Relaxed structures from a DFT study of Co on Cd's site at the I2 stacking fault on (0001) in CdSe (P63mc)

They can include metastable forms and reference structures, such as a clean host or a free molecule. Learned potentials proposed many of the starting structures, and made any amorphous part.

A guest at one site (Cd95CoSe96, net moment 3 μB), relaxed in r2SCAN:
192
Lattice="13.0197 -7.5169 0 0 15.0338 0 -2.1699 -1.2528 28.3137" pbc="T T T"
Se 0.015 0.009 2.617
Se 4.326 0.009 2.616
Se 2.171 3.742 2.616
Se 6.508 -3.757 2.653
Se 10.85 -3.758 2.652
Se 8.678 0.001 2.652
Se 6.511 3.759 2.652
Se 10.852 3.76 2.653
Se 0.001 7.515 2.653
Se 4.34 7.515 2.652
Se 8.682 7.518 2.653
Se 2.171 11.275 2.652
Cd 10.863 -6.268 3.518
Cd 4.338 -2.493 3.519
Cd 8.679 -2.505 3.533
Cd 6.498 1.249 3.518
Cd 2.171 1.253 3.544
Cd 10.85 1.253 3.534
Cd 0.01 5.003 3.518
Cd 4.331 5.003 3.518
Cd 8.681 5.012 3.534
Cd 2.171 8.769 3.534
Cd 6.51 8.77 3.534
Cd 0.003 12.541 3.518
Se 10.854 -6.266 6.183
Se 4.341 -2.501 6.183
Se 8.681 -2.505 6.195
Se 2.171 1.253 6.199
Se 6.508 1.25 6.183
Se 10.85 1.252 6.195
Se 0.005 5.01 6.183
Se 4.337 5.01 6.183
Se 8.679 5.011 6.195
Se 2.171 8.77 6.195
Se 6.51 8.77 6.195
Se 0.001 12.532 6.183
Cd 6.508 -3.757 7.072
Cd 10.854 -3.76 7.068
Cd -0.001 -0.001 7.078
Cd 4.343 -0.001 7.078
Cd 8.677 0.002 7.075
Cd 2.171 3.761 7.078
Cd 6.506 3.756 7.068
Cd 10.853 3.76 7.072
Cd 0.001 7.514 7.072
Cd 4.34 7.513 7.075
Cd 8.683 7.519 7.071
Cd 2.171 11.28 7.068
Se 6.511 -3.759 9.734
Se 10.851 -3.757 9.731
Se 0.001 0 9.738
Se 4.342 0 9.739
Se 8.679 0.001 9.738
Se 2.171 3.76 9.739
Se 6.508 3.757 9.732
Se 10.851 3.758 9.734
Se 0.001 7.518 9.734
Se 4.341 7.516 9.738
Se 8.68 7.517 9.734
Se 2.172 11.275 9.731
Cd 10.849 -6.262 10.614
Cd 4.342 -2.508 10.615
Cd 8.681 -2.506 10.617
Cd 2.172 1.253 10.615
Cd 6.511 1.254 10.621
Cd 10.851 1.253 10.618
Cd -0.001 5.013 10.615
Cd 4.342 5.011 10.621
Cd 8.678 5.01 10.61
Cd 2.171 8.77 10.616
Cd 6.511 8.77 10.618
Cd 0.002 12.526 10.614
Se 10.849 -6.263 13.274
Se 4.344 -2.508 13.275
Se 8.679 -2.507 13.279
Se 2.172 1.254 13.275
Se 6.51 1.255 13.283
Se 10.852 1.252 13.28
Se 0 5.016 13.275
Se 4.342 5.01 13.282
Se 8.677 5.009 13.272
Se 2.169 8.769 13.279
Se 6.511 8.771 13.28
Se 0.001 12.526 13.274
Cd 0.001 2.509 14.15
Cd 10.847 6.262 14.148
Cd 8.681 -5.012 14.167
Cd 2.173 -1.254 14.15
Cd 6.51 -1.251 14.163
Cd 10.848 -1.254 14.164
Cd 4.339 2.505 14.169
Cd 8.683 2.506 14.164
Cd 2.172 6.263 14.163
Cd 6.512 6.266 14.164
Cd 0.001 10.024 14.167
Cd 4.339 10.021 14.164
Se 8.683 -5.013 16.829
Se 2.174 -1.255 16.809
Se 10.848 -1.258 16.825
Se 6.507 -1.249 16.825
Se 0 2.51 16.809
Se 4.337 2.504 16.831
Se 8.685 2.507 16.825
Se 2.172 6.259 16.825
Se 6.514 6.268 16.825
Se 10.847 6.262 16.808
Se 0 10.026 16.829
Se 4.335 10.023 16.825
Cd 6.509 -3.758 17.702
Cd 10.856 -3.763 17.718
Cd 0 0 17.672
Cd 4.333 -0.003 17.718
Cd 8.68 0 17.708
Cd 2.164 3.754 17.718
Cd 6.512 3.759 17.702
Cd 10.851 3.767 17.718
Cd 0 7.516 17.702
Cd 4.34 7.517 17.708
Cd 8.688 7.514 17.718
Cd 2.169 11.283 17.718
Se 0 0 20.329
Se 6.511 -3.759 20.363
Se 10.87 -3.769 20.381
Se 4.321 -0.012 20.381
Se 8.68 0 20.371
Se 2.15 3.748 20.382
Se 6.509 3.758 20.363
Se 10.849 3.781 20.381
Se 0 7.518 20.363
Se 4.34 7.517 20.371
Se 8.699 7.505 20.381
Se 2.171 11.298 20.381
Cd 8.683 -5.013 21.234
Cd 6.505 -1.253 21.247
Cd 10.852 -1.257 21.246
Cd 4.337 2.504 21.233
Cd 8.683 2.51 21.246
Cd 2.168 6.26 21.247
Cd 6.515 6.264 21.246
Cd 0 10.027 21.233
Cd 4.338 10.027 21.246
Cd 2.137 -1.234 21.294
Cd 0 2.468 21.294
Cd 10.882 6.283 21.295
Se 8.674 -5.007 23.893
Se 10.853 -1.29 23.907
Se 6.476 -1.237 23.907
Se 4.347 2.51 23.893
Se 8.71 2.527 23.907
Se 2.167 6.227 23.907
Se 6.544 6.28 23.907
Se 0 10.015 23.893
Se 4.309 10.044 23.907
Se 2.005 -1.157 23.963
Se 0 2.315 23.963
Se 11.015 6.36 23.964
Cd 6.501 -3.753 24.771
Cd 10.878 -3.813 24.769
Co 0 0 24.771
Cd 4.278 0.003 24.769
Cd 8.68 0 24.764
Cd 2.142 3.703 24.769
Cd 6.519 3.764 24.771
Cd 10.884 3.811 24.769
Cd 0 7.507 24.771
Cd 4.34 7.517 24.764
Cd 8.741 7.52 24.769
Cd 2.136 11.328 24.769
Se 0 0 27.23
Se 6.511 -3.759 27.43
Se 10.854 -3.763 27.428
Se 4.335 -0.001 27.428
Se 8.68 0 27.427
Se 2.167 3.754 27.428
Se 6.51 3.758 27.43
Se 10.852 3.764 27.429
Se 0 7.518 27.43
Se 4.34 7.517 27.427
Se 8.686 7.516 27.429
Se 2.168 11.281 27.428
Cd 4.339 -5.009 28.306
Cd 8.682 -5.012 28.305
Cd 6.508 -1.252 28.305
Cd -2.132 -1.231 28.263
Cd 2.133 -1.231 28.262
Cd 0.001 2.463 28.262
Cd 4.338 2.505 28.305
Cd 8.682 2.508 28.306
Cd -2.169 6.262 28.306
Cd 2.169 6.262 28.305
Cd 6.513 6.265 28.306
Cd 0 10.025 28.305

A guest at one site (Cd95CoSe96, net moment 3 μB), relaxed in r2SCAN:
192
Lattice="13.0197 -7.5169 0 0 15.0338 0 -2.1699 -1.2528 28.3137" pbc="T T T"
Cd 6.51 -3.76 0
Cd 10.849 -3.759 0.002
Cd 4.338 -0.001 -0.001
Cd 8.682 0 -0.001
Cd 2.169 3.757 -0.001
Cd 6.511 3.758 0
Cd 10.851 3.756 0.005
Cd 0 7.517 0
Cd 4.341 7.518 -0.001
Cd 8.679 7.518 0.005
Cd 2.17 11.274 0.002
Se 6.511 -3.76 2.663
Se 10.848 -3.758 2.665
Se 0.001 0.001 2.656
Se 4.34 0 2.661
Se 8.681 0 2.66
Se 2.17 3.759 2.661
Se 6.511 3.759 2.661
Se 10.853 3.758 2.667
Se -0.001 7.519 2.663
Se 4.341 7.517 2.66
Se 8.681 7.519 2.667
Se 2.169 11.274 2.665
Cd 10.855 -6.264 3.549
Cd 4.341 -2.506 3.544
Cd 8.679 -2.503 3.549
Cd 2.169 1.252 3.542
Cd 6.511 1.253 3.542
Cd 0 5.012 3.544
Cd 4.34 5.012 3.542
Cd 8.681 5.012 3.546
Cd 2.172 8.767 3.549
Cd 0.002 12.533 3.549
Cd 10.848 1.252 3.551
Cd 6.508 8.768 3.551
Se 10.86 -6.265 6.212
Se 4.341 -2.503 6.206
Se 8.678 -2.496 6.212
Se 2.172 1.255 6.204
Se 6.509 1.255 6.203
Se 10.841 1.251 6.213
Se 0.002 5.012 6.206
Se 4.34 5.011 6.203
Se 8.679 5.012 6.208
Se 2.177 8.764 6.212
Se 6.504 8.764 6.213
Se 0.003 12.539 6.212
Cd 6.511 -3.76 7.084
Cd 10.848 -3.756 7.084
Cd 0.012 0.008 7.114
Cd 4.341 0.004 7.088
Cd 8.669 0.007 7.114
Cd 2.173 3.758 7.088
Cd 6.507 3.758 7.089
Cd 10.854 3.761 7.084
Cd -0.002 7.519 7.084
Cd 4.34 7.505 7.113
Cd 8.684 7.52 7.084
Cd 2.171 11.273 7.084
Se 6.509 -3.769 9.746
Se 10.841 -3.75 9.745
Se 4.34 -0.001 9.75
Se 2.168 3.761 9.75
Se 6.513 3.761 9.75
Se 10.86 3.767 9.745
Se -0.011 7.523 9.746
Se 8.691 7.523 9.745
Se 2.172 11.265 9.745
Se 0.032 0.02 9.779
Se 8.648 0.02 9.779
Se 4.34 7.481 9.778
Cd 10.86 -6.256 10.626
Cd 4.34 -2.51 10.616
Cd 8.67 -2.499 10.626
Cd 10.84 1.26 10.625
Cd -0.005 5.015 10.617
Cd 8.686 5.016 10.616
Cd 2.17 8.759 10.625
Cd 6.511 8.759 10.625
Cd 0.011 12.535 10.626
Cd 2.204 1.274 10.679
Cd 6.476 1.274 10.679
Cd 4.34 4.974 10.679
Se 10.882 -6.247 13.286
Se 4.34 -2.509 13.274
Se 8.649 -2.485 13.285
Se 2.337 1.349 13.348
Se 6.343 1.35 13.348
Se 10.817 1.27 13.285
Se 4.34 4.82 13.348
Se -0.004 5.014 13.274
Se 8.684 5.014 13.274
Se 2.172 8.734 13.285
Se 6.508 8.734 13.285
Se 0.03 12.549 13.286
Cd 8.68 -5.011 14.144
Cd 6.479 -1.198 14.15
Cd 10.841 -1.247 14.147
Cd 0.063 2.505 14.15
Cd 8.618 2.506 14.15
Cd 2.201 6.211 14.149
Cd 6.479 6.212 14.149
Cd 10.858 6.27 14.147
Cd 0 10.023 14.144
Cd 4.34 10.013 14.147
Cd 2.2 -1.198 14.15
Co 4.34 2.507 14.16
Se 4.34 2.506 16.61
Se 8.679 -5.012 16.805
Se 10.851 -1.254 16.806
Se 2.169 -1.247 16.809
Se 6.509 -1.248 16.808
Se 0.004 2.502 16.808
Se 8.674 2.502 16.808
Se 2.174 6.26 16.808
Se 6.505 6.261 16.807
Se 10.847 6.262 16.806
Se -0.001 10.022 16.805
Se 4.339 10.024 16.806
Cd 4.339 0.041 17.64
Cd 2.204 3.738 17.64
Cd 6.475 3.738 17.64
Cd 6.509 -3.756 17.686
Cd 10.852 -3.76 17.686
Cd -0.004 -0.003 17.692
Cd 8.682 -0.003 17.691
Cd 10.846 3.756 17.686
Cd 0.002 7.514 17.686
Cd 4.339 7.519 17.69
Cd 8.677 7.515 17.686
Cd 2.17 11.278 17.686
Se 6.509 -3.757 20.347
Se 10.851 -3.76 20.347
Se 4.339 0.016 20.309
Se 8.68 -0.002 20.35
Se 2.184 3.749 20.309
Se 6.495 3.749 20.308
Se 10.847 3.756 20.347
Se 0.001 7.514 20.347
Se 4.339 7.517 20.349
Se 8.677 7.514 20.347
Se 2.17 11.276 20.347
Se -0.002 -0.002 20.35
Cd 8.679 -5.013 21.228
Cd 10.851 -1.255 21.23
Cd 2.18 -1.247 21.213
Cd 6.499 -1.246 21.213
Cd 0.012 2.51 21.213
Cd 4.339 2.504 21.237
Cd 8.667 2.51 21.213
Cd 2.171 6.25 21.213
Cd 6.507 6.249 21.213
Cd 10.847 6.262 21.23
Cd 0 10.021 21.228
Cd 4.339 10.023 21.23
Se 8.679 -5.012 23.889
Se 2.174 -1.253 23.877
Se 6.506 -1.252 23.878
Se 10.849 -1.254 23.891
Se 0.003 2.507 23.877
Se 4.34 2.505 23.892
Se 8.675 2.507 23.877
Se 2.17 6.259 23.878
Se 6.51 6.258 23.877
Se 10.849 6.263 23.891
Se 0 10.021 23.889
Se 4.34 10.021 23.891
Cd 6.51 -3.756 24.768
Cd 10.852 -3.761 24.768
Cd 0.004 0.001 24.761
Cd 4.34 -0.003 24.772
Cd 8.676 0.002 24.763
Cd 2.168 3.758 24.772
Cd 6.512 3.759 24.775
Cd 10.846 3.755 24.768
Cd 0.003 7.514 24.768
Cd 4.34 7.511 24.763
Cd 8.675 7.514 24.768
Cd 2.17 11.277 24.768
Se 6.51 -3.759 27.43
Se 10.85 -3.759 27.431
Se 0.001 0 27.425
Se 4.34 -0.001 27.432
Se 8.68 0.001 27.427
Se 2.17 3.758 27.432
Se 6.512 3.759 27.435
Se 10.849 3.756 27.43
Se 0.001 7.516 27.43
Se 4.341 7.516 27.427
Se 8.678 7.517 27.43
Se 2.17 11.274 27.431
Cd -2.17 -1.253 28.307

A guest at one site (Cd95CoSe96, net moment 3 μB), relaxed in r2SCAN:
192
Lattice="13.0197 -7.5169 0 0 15.0338 0 -2.1699 -1.2528 28.3137" pbc="T T T"
Cd 6.509 -3.758 0.01
Cd 10.851 -3.76 0.013
Cd 8.679 0.001 0.01
Cd 6.508 3.757 0.015
Cd 10.852 3.758 0.01
Cd -0.001 7.516 0.01
Cd 4.34 7.516 0.01
Cd 8.68 7.519 0.01
Cd 2.169 11.277 0.013
Se 6.505 -3.757 2.672
Se 10.854 -3.761 2.676
Se -0.003 -0.002 2.654
Se 4.345 -0.002 2.655
Se 8.677 0.004 2.672
Se 2.171 3.763 2.655
Se 6.507 3.756 2.677
Se 10.857 3.76 2.672
Se -0.001 7.512 2.673
Se 4.343 7.512 2.672
Se 8.685 7.521 2.672
Se 2.171 11.28 2.676
Cd 8.68 -2.505 3.544
Cd 2.171 1.253 3.513
Cd 8.682 5.012 3.545
Cd 2.171 8.769 3.545
Cd 10.859 -6.267 3.563
Cd 4.339 -2.497 3.563
Cd 6.503 1.25 3.564
Cd 10.851 1.253 3.553
Cd 0.007 5.006 3.563
Cd 4.334 5.006 3.564
Cd 6.511 8.77 3.553
Cd 0.002 12.537 3.563
Se 10.872 -6.276 6.226
Se 4.342 -2.483 6.226
Se 8.684 -2.507 6.206
Se 6.493 1.241 6.227
Se 2.172 1.253 6.17
Se 10.852 1.253 6.216
Se 0.022 5 6.226
Se 4.322 5 6.227
Se 8.68 5.01 6.206
Se 2.172 8.773 6.207
Se 6.512 8.77 6.216
Se 0.002 12.552 6.226
Cd 6.511 -3.754 7.089
Cd 10.856 -3.76 7.082
Cd 0.036 0.02 7.139
Cd 4.308 0.02 7.138
Cd 8.677 -0.001 7.089
Cd 2.172 3.719 7.139
Cd 6.509 3.757 7.082
Cd 10.854 3.764 7.089
Cd 0.006 7.513 7.089
Cd 4.339 7.513 7.09
Cd 8.687 7.516 7.089
Cd 2.172 11.28 7.082
Se 10.849 -3.757 9.741
Se 6.484 -3.737 9.75
Se 8.65 0.013 9.75
Se 6.516 3.76 9.741
Se 0.007 7.482 9.749
Se 2.172 11.272 9.741
Se 0.169 0.096 9.808
Se 4.177 0.096 9.808
Se 2.172 3.566 9.808
Se 10.88 3.78 9.75
Se 4.338 7.482 9.75
Se 8.715 7.53 9.75
Cd 10.914 -6.267 10.61
Cd 4.313 -2.451 10.61
Cd 8.676 -2.502 10.614
Co 2.173 1.253 10.619
Cd 6.451 1.251 10.609
Cd 10.852 1.253 10.603
Cd 0.035 4.959 10.61
Cd 4.31 4.959 10.609
Cd 8.689 5.015 10.615
Cd 2.172 8.762 10.614
Cd 6.512 8.77 10.603
Cd 0.031 12.583 10.61
Se 2.171 1.252 13.069
Se 10.857 -6.269 13.269
Se 4.342 -2.498 13.268
Se 8.683 -2.508 13.273
Se 6.505 1.248 13.268
Se 10.851 1.253 13.264
Se 0.008 5.008 13.268
Se 4.334 5.008 13.268
Se 8.678 5.009 13.273
Se 2.171 8.773 13.273
Se 6.511 8.77 13.264
Se 0 12.536 13.269
Cd 8.684 -5.016 14.145
Cd 10.856 -1.254 14.144
Cd 2.171 -1.212 14.098
Cd 0.037 2.485 14.097
Cd 4.305 2.485 14.098
Cd 8.677 2.501 14.144
Cd 6.505 6.263 14.145
Cd -0.001 10.028 14.145
Cd 4.343 10.028 14.144
Cd 6.514 -1.254 14.152
Cd 2.171 6.267 14.151
Cd 10.848 6.262 14.153
Se 8.683 -5.016 16.805
Se 6.511 -1.254 16.81
Se 10.854 -1.255 16.804
Se 2.169 -1.235 16.765
Se 0.015 2.496 16.765
Se 4.324 2.496 16.765
Se 8.675 2.501 16.805
Se 2.169 6.266 16.81
Se 6.504 6.262 16.805
Se 10.847 6.263 16.811
Se -0.002 10.028 16.805
Se 4.34 10.027 16.804
Cd 6.514 -3.76 17.69
Cd 10.866 -3.769 17.668
Cd 0.002 0.001 17.681
Cd 4.337 0.001 17.68
Cd 8.683 -0.004 17.691
Cd 6.492 3.748 17.667
Cd 2.169 3.755 17.68
Cd 10.843 3.756 17.691
Cd 0.001 7.522 17.69
Cd 4.338 7.522 17.691
Cd 8.675 7.513 17.691
Cd 2.169 11.295 17.668
Se 10.854 -3.761 20.334
Se 0 0.001 20.342
Se 4.338 0.001 20.342
Se 2.169 3.757 20.342
Se 6.504 3.755 20.333
Se 2.169 11.281 20.334
Se 6.51 -3.759 20.351
Se 8.68 -0.002 20.352
Se 10.846 3.757 20.352
Se -0.001 7.518 20.351
Se 4.338 7.519 20.352
Se 8.676 7.515 20.352
Cd 8.684 -5.01 21.227
Cd 2.169 -1.252 21.23
Cd 6.507 -1.252 21.229
Cd 10.851 -1.258 21.229
Cd 0 2.505 21.229
Cd 4.338 2.505 21.229
Cd 8.672 2.506 21.229
Cd 2.169 6.262 21.229
Cd 6.506 6.258 21.229
Cd 10.85 6.265 21.227
Cd 0.003 10.026 21.227
Cd 4.335 10.026 21.229
Se 8.679 -5.01 23.889
Se 2.17 -1.253 23.891
Se 6.509 -1.254 23.892
Se 10.849 -1.253 23.891
Se -0.001 2.507 23.891
Se 4.34 2.506 23.89
Se 8.675 2.506 23.891
Se 2.168 6.265 23.892
Se 6.507 6.261 23.891
Se 10.848 6.264 23.89
Se 0 10.021 23.889
Se 4.339 10.023 23.891
Cd 6.509 -3.759 24.778
Cd 10.847 -3.758 24.774
Cd -0.001 0 24.771
Cd 4.34 0.001 24.773
Cd 8.679 0 24.776
Cd 2.17 3.759 24.773
Cd 6.508 3.758 24.783
Cd 10.849 3.756 24.769
Cd -0.001 7.517 24.778
Cd 4.339 7.517 24.776
Cd 8.677 7.518 24.769
Cd 2.169 11.274 24.774
Se 6.51 -3.759 27.441
Se 10.846 -3.758 27.435
Se 0 0 27.432
Se 4.342 0.002 27.435
Se 8.68 0 27.439
Se 2.173 3.76 27.435
Se 6.509 3.758 27.445
Se 10.85 3.755 27.432
Se 0 7.518 27.441
Se 4.339 7.517 27.439
Se 8.676 7.519 27.432
Se 2.169 11.272 27.435
Cd 2.172 -1.254 28.308
Cd 0 2.509 28.308
Cd 10.846 6.262 28.307

A guest at one site (Cd95CoSe96, net moment 3 μB), relaxed in r2SCAN:
192
Lattice="13.0197 -7.5169 0 0 15.0338 0 -2.1699 -1.2528 28.3137" pbc="T T T"
Cd 4.343 -0.001 -0.001
Cd 2.172 3.761 0
Cd -0.001 15.032 0
Se 6.509 -3.757 2.655
Se 10.85 -3.759 2.652
Se 0 0 2.661
Se 4.341 0.001 2.66
Se 8.679 0.001 2.658
Se 2.171 3.759 2.66
Se 6.51 3.759 2.652
Se 10.852 3.759 2.655
Se 0 7.515 2.655
Se 4.341 7.516 2.658
Se 8.681 7.519 2.655
Se 2.17 11.276 2.653
Cd 10.849 -6.262 3.542
Cd 4.339 -2.506 3.54
Cd 8.68 -2.507 3.538
Cd 2.171 1.253 3.542
Cd 6.51 1.256 3.543
Cd 10.852 1.253 3.539
Cd -0.001 5.011 3.54
Cd 4.343 5.01 3.543
Cd 8.681 5.012 3.535
Cd 2.169 8.77 3.538
Cd 6.511 8.771 3.539
Cd 0.002 12.527 3.542
Se 10.848 -6.263 6.203
Se 4.338 -2.504 6.201
Se 8.678 -2.508 6.201
Se 2.17 1.254 6.204
Se 6.508 1.257 6.204
Se 10.853 1.253 6.202
Se -0.001 5.009 6.201
Se 4.342 5.009 6.204
Se 8.681 5.013 6.198
Se 2.166 8.77 6.201
Se 6.511 8.773 6.202
Se 0 12.527 6.203
Cd 6.506 -3.755 7.09
Cd 10.849 -3.757 7.088
Cd 0 0 7.083
Cd 4.34 0 7.088
Cd 8.68 0 7.076
Cd 2.169 3.759 7.087
Cd 6.515 3.762 7.092
Cd 10.848 3.759 7.086
Cd 0 7.513 7.09
Cd 4.339 7.518 7.076
Cd 8.679 7.516 7.086
Cd 2.17 11.275 7.088
Se -0.001 0 9.745
Se 8.679 0 9.737
Se 2.171 3.759 9.75
Se 10.849 3.757 9.749
Se 4.339 7.517 9.737
Se 8.678 7.518 9.749
Se 10.847 -3.758 9.75
Se 6.495 -3.75 9.753
Se 4.34 0.002 9.75
Se 6.523 3.767 9.754
Se -0.001 7.501 9.753
Se 2.168 11.274 9.75
Cd 10.849 -6.265 10.626
Cd 4.326 -2.498 10.65
Cd 8.673 -2.504 10.62
Cd 10.85 1.248 10.619
Cd 2.167 1.253 10.626
Cd 6.513 1.256 10.62
Cd -0.001 4.997 10.649
Cd 4.344 5.014 10.62
Cd 2.168 8.764 10.62
Cd 6.505 8.774 10.62
Cd -0.001 12.53 10.626
Cd 8.692 5.019 10.65
Se 10.847 -6.263 13.287
Se 4.308 -2.488 13.314
Se 8.668 -2.5 13.28
Se 10.849 1.24 13.279
Se 2.171 1.254 13.287
Se 6.52 1.259 13.28
Se -0.001 4.976 13.314
Se 4.35 5.017 13.28
Se 8.71 5.029 13.314
Se 2.169 8.757 13.28
Se 6.498 8.776 13.28
Se -0.001 12.526 13.287
Cd 8.673 -5.008 14.152
Cd 10.848 -1.265 14.165
Cd 2.137 -1.235 14.216
Cd 6.499 -1.246 14.166
Cd 0 2.469 14.215
Cd 4.345 2.509 14.151
Cd 8.69 2.511 14.165
Cd 2.17 6.252 14.165
Cd 6.519 6.271 14.165
Cd 10.881 6.283 14.216
Cd -0.001 10.015 14.151
Cd 4.329 10.028 14.165
Se 8.673 -5.008 16.809
Se 10.851 -1.291 16.824
Se 6.476 -1.236 16.825
Se 4.347 2.509 16.808
Se 8.712 2.525 16.824
Se 2.169 6.226 16.824
Se 6.543 6.281 16.824
Se 0 10.014 16.809
Se 4.308 10.042 16.825
Se 2.005 -1.158 16.885
Se 0 2.316 16.884
Se 11.014 6.359 16.885
Cd 6.499 -3.753 17.689
Cd 10.878 -3.814 17.691
Co 0 0 17.692
Cd 4.277 0.004 17.691
Cd 8.68 -0.001 17.687
Cd 2.142 3.702 17.691
Cd 6.521 3.764 17.689
Cd 10.884 3.81 17.691
Cd 0 7.504 17.689
Cd 4.34 7.517 17.687
Cd 8.742 7.52 17.691
Cd 2.135 11.327 17.692
Se 0.002 -0.001 20.15
Se 6.512 -3.76 20.349
Se 8.682 -0.001 20.349
Se 2.169 3.754 20.35
Se 6.511 3.758 20.349
Se 0.002 7.516 20.349
Se 4.342 7.516 20.349
Se 8.687 7.516 20.35
Se 10.855 -3.763 20.351
Se 4.337 -0.001 20.35
Se 10.854 3.762 20.35
Se 2.169 11.28 20.351
Cd 8.682 -5.013 21.227
Cd 6.51 -1.254 21.227
Cd 10.853 -1.255 21.227
Cd 2.134 -1.231 21.182
Cd 0.002 2.462 21.183
Cd 4.341 2.505 21.227
Cd 8.683 2.507 21.227
Cd 2.171 6.262 21.227
Cd 6.514 6.263 21.227
Cd 10.888 6.285 21.183
Cd 0.002 10.022 21.227
Cd 4.34 10.024 21.227
Se 8.681 -5.011 23.887
Se 6.51 -1.252 23.888
Se 10.852 -1.256 23.888
Se 2.157 -1.245 23.851
Se 0.002 2.488 23.851
Se 4.343 2.506 23.887
Se 8.684 2.506 23.888
Se 2.172 6.261 23.887
Se 6.514 6.264 23.888
Se 10.867 6.272 23.85
Se 0.002 10.021 23.887
Se 4.34 10.023 23.888
Cd 6.511 -3.758 24.77
Cd 10.862 -3.768 24.753
Cd 0.003 0 24.779
Cd 4.33 -0.005 24.753
Cd 8.682 -0.001 24.769
Cd 2.162 3.75 24.753
Cd 6.513 3.758 24.769
Cd 10.854 3.771 24.752
Cd 0.002 7.515 24.77
Cd 4.342 7.516 24.769
Cd 8.694 7.512 24.752
Cd 2.17 11.288 24.753
Se 6.512 -3.759 27.43
Se 10.855 -3.761 27.417
Se 0.001 0 27.434
Se 4.338 -0.003 27.418
Se 8.681 -0.001 27.43
Se 2.168 3.757 27.418
Se 6.511 3.758 27.43
Se 10.851 3.763 27.417
Se 0.002 7.518 27.43
Se 4.341 7.516 27.43
Se 8.685 7.514 27.417
Se 2.171 11.28 27.418
Cd 4.338 -5.01 28.306
Cd 8.685 -5.014 28.303
Cd 6.508 -1.251 28.309
Cd 4.337 2.503 28.302
Cd 8.685 2.507 28.307
Cd -2.168 6.26 28.306
Cd 2.171 6.26 28.309
Cd 6.515 6.266 28.307
Cd 0.001 10.027 28.303
